Relaxed crystal structures

Li4Cd3Ga (P-4m2), relaxed in r2SCAN+rVV10:
{"group": "P-4m2", "cell": {"a": 4.588, "c": 6.555}, "sites": [["Li", "1a", 0, 0, 0], ["Li", "1c", 0.5, 0.5, 0.5], ["Li", "2g", 0, 0.5, 0.263], ["Cd", "1b", 0.5, 0.5, 0], ["Cd", "2g", 0, 0.5, 0.7365], ["Ga", "1d", 0, 0, 0.5]]}

Li2GaC3 (P-3m1), relaxed in r2SCAN+rVV10:
{"group": "P-3m1", "cell": {"a": 4.313, "c": 8.445}, "sites": [["C", "6g", 0.3333, 0, 0], ["Li", "2d", "1/3", "2/3", 0.2209], ["Li", "2c", 0, 0, 0.3462], ["Ga", "2d", "1/3", "2/3", 0.5423]]}

Li3GaC3 (P-3m1), relaxed in r2SCAN+rVV10:
{"group": "P-3m1", "cell": {"a": 4.323, "c": 10.665}, "sites": [["C", "6g", 0.3331, 0, 0], ["Li", "2d", "1/3", "2/3", 0.3123], ["Li", "2d", "1/3", "2/3", 0.8261], ["Li", "2c", 0, 0, 0.3853], ["Ga", "2d", "1/3", "2/3", 0.5572]]}

Li2Ga2C3 (P-3m1), relaxed in r2SCAN+rVV10:
{"group": "P-3m1", "cell": {"a": 4.253, "c": 12.395}, "sites": [["C", "6g", 0.3334, 0, 0], ["Li", "2d", "1/3", "2/3", 0.206], ["Li", "2d", "1/3", "2/3", 0.4433], ["Ga", "2d", "1/3", "2/3", 0.6757], ["Ga", "2c", 0, 0, 0.3313]]}

Li3Ga2C3 (P-3m1), relaxed in r2SCAN+rVV10:
{"group": "P-3m1", "cell": {"a": 4.292, "c": 12.535}, "sites": [["C", "6g", 0.3334, 0, 0], ["Li", "2c", 0, 0, 0.1635], ["Li", "2d", "1/3", "2/3", 0.2697], ["Li", "2d", "1/3", "2/3", 0.474], ["Ga", "2d", "1/3", "2/3", 0.6864], ["Ga", "2c", 0, 0, 0.3863]]}

Li5Ga2C12 (P-3m1), relaxed in r2SCAN+rVV10:
{"group": "P-3m1", "cell": {"a": 4.3, "c": 24.535}, "sites": [["Li", "1a", 0, 0, 0], ["C", "12j", 0.3336, 0, 0.0739], ["Li", "2c", 0, 0, 0.1476], ["C", "12j", 0.3334, 0.0001, 0.2217], ["Li", "2d", "1/3", "2/3", 0.3075], ["Li", "2d", "1/3", "2/3", 0.6409], ["Ga", "2c", 0, 0, 0.3852], ["Ga", "2d", "1/3", "2/3", 0.4231], ["Li", "2d", "1/3", "2/3", 0.5382], ["Li", "1b", 0, 0, 0.5]]}

Li11Ga4C24 (P-3m1), relaxed in r2SCAN+rVV10:
{"group": "P-3m1", "cell": {"a": 4.302, "c": 25.397}, "sites": [["Li", "1a", 0, 0, 0], ["C", "12j", 0.3336, 0, 0.0714], ["Li", "2c", 0, 0, 0.1426], ["C", "12j", 0.3335, 0.0001, 0.2139], ["Li", "2d", "1/3", "2/3", 0.2948], ["Li", "2c", 0, 0, 0.3423], ["Ga", "2d", "1/3", "2/3", 0.6314], ["Ga", "2d", "1/3", "2/3", 0.4073], ["Li", "2c", 0, 0, 0.441], ["Li", "2d", "1/3", "2/3", 0.5252]]}

Li11Ga4C24 (P-3m1), relaxed in r2SCAN:
{"group": "P-3m1", "cell": {"a": 4.303, "c": 25.759}, "sites": [["Li", "1a", 0, 0, 0], ["C", "12j", 0.3336, 0, 0.0716], ["Li", "2c", 0, 0, 0.1431], ["C", "12j", 0.3334, 0.0001, 0.2148], ["Li", "2d", "1/3", "2/3", 0.296], ["Li", "2c", 0, 0, 0.3448], ["Ga", "2d", "1/3", "2/3", 0.6301], ["Ga", "2d", "1/3", "2/3", 0.4081], ["Li", "2c", 0, 0, 0.4418], ["Li", "2d", "1/3", "2/3", 0.525]]}

Li8Ga3C18 (P3m1), relaxed in r2SCAN+rVV10:
{"group": "P3m1", "cell": {"a": 4.305, "c": 37.074}, "sites": [["C", "6e", 0.3335, 0.0001, 0], ["Li", "1b", "1/3", "2/3", 0.055], ["Li", "1a", 0, 0, 0.087], ["Ga", "1c", "2/3", "1/3", 0.1055], ["Ga", "1b", "1/3", "2/3", 0.1316], ["Li", "1a", 0, 0, 0.1547], ["Li", "1c", "2/3", "1/3", 0.1779], ["Li", "1b", "1/3", "2/3", 0.2112], ["Li", "1a", 0, 0, 0.2367], ["Ga", "1c", "2/3", "1/3", 0.256], ["Ga", "1b", "1/3", "2/3", 0.2826], ["Li", "1a", 0, 0, 0.3062], ["Li", "1c", "2/3", "1/3", 0.3311], ["Li", "1b", "1/3", "2/3", 0.3561], ["Ga", "1a", 0, 0, 0.3837], ["Ga", "1c", "2/3", "1/3", 0.4058], ["Li", "1b", "1/3", "2/3", 0.4249], ["Li", "1a", 0, 0, 0.4588], ["C", "6e", 0.3336, 0, 0.5119], ["Li", "1a", 0, 0, 0.5606], ["C", "6e", 0.3336, 0, 0.6095], ["Li", "1a", 0, 0, 0.6584], ["C", "6e", 0.3336, 0, 0.7072], ["Li", "1a", 0, 0, 0.7559], ["C", "6e", 0.3336, 0, 0.8045], ["Li", "1a", 0, 0, 0.8534], ["C", "6e", 0.3336, 0, 0.9023], ["Li", "1a", 0, 0, 0.9511]]}

Li5Ga2C12 (P-3m1), relaxed in r2SCAN+rVV10:
{"group": "P-3m1", "cell": {"a": 4.303, "c": 36.152}, "sites": [["Li", "1a", 0, 0, 0], ["C", "12j", 0.3336, 0, 0.0499], ["Li", "2c", 0, 0, 0.0997], ["C", "12j", 0.3336, 0, 0.1496], ["Li", "2c", 0, 0, 0.1997], ["C", "12j", 0.3335, 0, 0.2499], ["Li", "2c", 0, 0, 0.3061], ["Li", "2d", "1/3", "2/3", 0.341], ["Ga", "2d", "1/3", "2/3", 0.6409], ["Ga", "2c", 0, 0, 0.3842], ["Li", "2d", "1/3", "2/3", 0.4111], ["Li", "2d", "1/3", "2/3", 0.564], ["Li", "2c", 0, 0, 0.4638], ["Ga", "2d", "1/3", "2/3", 0.4873]]}

Li7Ga3C18 (P3m1), relaxed in r2SCAN+rVV10:
{"group": "P3m1", "cell": {"a": 4.303, "c": 35.222}, "sites": [["C", "6e", 0.3335, 0, 0], ["Li", "1a", 0, 0, 0.0593], ["Li", "1b", "1/3", "2/3", 0.0967], ["Ga", "1c", "2/3", "1/3", 0.1122], ["Ga", "1a", 0, 0, 0.1396], ["Li", "1b", "1/3", "2/3", 0.1689], ["Li", "1c", "2/3", "1/3", 0.1898], ["Ga", "1a", 0, 0, 0.2173], ["Ga", "1b", "1/3", "2/3", 0.2439], ["Li", "1c", "2/3", "1/3", 0.2663], ["Li", "1a", 0, 0, 0.2949], ["Li", "1b", "1/3", "2/3", 0.3209], ["Ga", "1c", "2/3", "1/3", 0.3491], ["Ga", "1a", 0, 0, 0.3735], ["Li", "1b", "1/3", "2/3", 0.3929], ["Li", "1c", "2/3", "1/3", 0.4287], ["C", "6e", 0.3334, -0.0001, 0.4859], ["Li", "1a", 0, 0, 0.5375], ["C", "6e", 0.3337, 0, 0.5889], ["Li", "1a", 0, 0, 0.6404], ["C", "6e", 0.3336, 0, 0.6918], ["Li", "1a", 0, 0, 0.743], ["C", "6e", 0.3336, 0, 0.7942], ["Li", "1a", 0, 0, 0.8457], ["C", "6e", 0.3336, 0, 0.8971], ["Li", "1a", 0, 0, 0.9486]]}

Li19Ga8C48 (P-3m1), relaxed in r2SCAN+rVV10:
{"group": "P-3m1", "cell": {"a": 4.304, "c": 46.952}, "sites": [["Li", "1a", 0, 0, 0], ["C", "12j", 0.3336, 0, 0.0384], ["Li", "2c", 0, 0, 0.0769], ["C", "12j", 0.3336, 0, 0.1153], ["Li", "2c", 0, 0, 0.1537], ["C", "12j", 0.3335, 0.0002, 0.1921], ["Li", "2d", "1/3", "2/3", 0.2307], ["C", "12j", 0.3333, 0.0002, 0.2694], ["Li", "2d", "1/3", "2/3", 0.3125], ["Li", "2d", "1/3", "2/3", 0.6604], ["Ga", "2c", 0, 0, 0.3536], ["Ga", "2d", "1/3", "2/3", 0.3724], ["Li", "2d", "1/3", "2/3", 0.6065], ["Li", "2c", 0, 0, 0.4128], ["Li", "2d", "1/3", "2/3", 0.4344], ["Ga", "2d", "1/3", "2/3", 0.5485], ["Ga", "2c", 0, 0, 0.4711], ["Li", "2d", "1/3", "2/3", 0.491]]}

Li19Ga8C48 (P-3m1), relaxed in r2SCAN+rVV10:
{"group": "P-3m1", "cell": {"a": 4.298, "c": 47.643}, "sites": [["C", "12j", 0.3332, 0, 0.0343], ["Li", "2c", 0, 0, 0.0726], ["C", "12j", 0.3336, 0, 0.111], ["Li", "2c", 0, 0, 0.149], ["C", "12j", 0.3336, 0, 0.187], ["Li", "2c", 0, 0, 0.225], ["C", "12j", 0.3335, 0.0001, 0.2631], ["Li", "2d", "1/3", "2/3", 0.3051], ["Li", "2c", 0, 0, 0.3313], ["Ga", "2d", "1/3", "2/3", 0.6543], ["Ga", "2d", "1/3", "2/3", 0.3639], ["Li", "2c", 0, 0, 0.3848], ["Li", "2d", "1/3", "2/3", 0.5963], ["Li", "2d", "1/3", "2/3", 0.4246], ["Ga", "2c", 0, 0, 0.4425], ["Ga", "2d", "1/3", "2/3", 0.5387], ["Li", "2d", "1/3", "2/3", 0.4796], ["Li", "1b", 0, 0, 0.5]]}

Li19Ga8C48 (P3m1), relaxed in r2SCAN+rVV10:
{"group": "P3m1", "cell": {"a": 4.302, "c": 47.517}, "sites": [["C", "6e", 0.3333, 0, 0], ["Li", "1b", "1/3", "2/3", 0.0478], ["Ga", "1c", "2/3", "1/3", 0.0783], ["Ga", "1a", 0, 0, 0.0855], ["Li", "1b", "1/3", "2/3", 0.1091], ["Li", "1c", "2/3", "1/3", 0.1347], ["Li", "1a", 0, 0, 0.1512], ["Ga", "1b", "1/3", "2/3", 0.1695], ["Ga", "1c", "2/3", "1/3", 0.1898], ["Li", "1a", 0, 0, 0.2073], ["Li", "1b", "1/3", "2/3", 0.2272], ["Li", "1c", "2/3", "1/3", 0.2485], ["Ga", "1a", 0, 0, 0.2667], ["Ga", "1b", "1/3", "2/3", 0.2855], ["Li", "1c", "2/3", "1/3", 0.3036], ["Li", "1a", 0, 0, 0.325], ["Li", "1b", "1/3", "2/3", 0.3438], ["Ga", "1c", "2/3", "1/3", 0.3642], ["Ga", "1a", 0, 0, 0.3834], ["Li", "1b", "1/3", "2/3", 0.397], ["Li", "1c", "2/3", "1/3", 0.4236], ["C", "6e", 0.3334, -0.0001, 0.4669], ["Li", "1a", 0, 0, 0.5052], ["C", "6e", 0.3337, 0, 0.5432], ["Li", "1a", 0, 0, 0.5813], ["C", "6e", 0.3336, 0, 0.6194], ["Li", "1a", 0, 0, 0.6574], ["C", "6e", 0.3336, 0, 0.6955], ["Li", "1a", 0, 0, 0.7334], ["C", "6e", 0.3336, 0, 0.7714], ["Li", "1a", 0, 0, 0.8094], ["C", "6e", 0.3336, 0, 0.8475], ["Li", "1a", 0, 0, 0.8856], ["C", "6e", 0.3336, 0, 0.9236], ["Li", "1a", 0, 0, 0.9617]]}
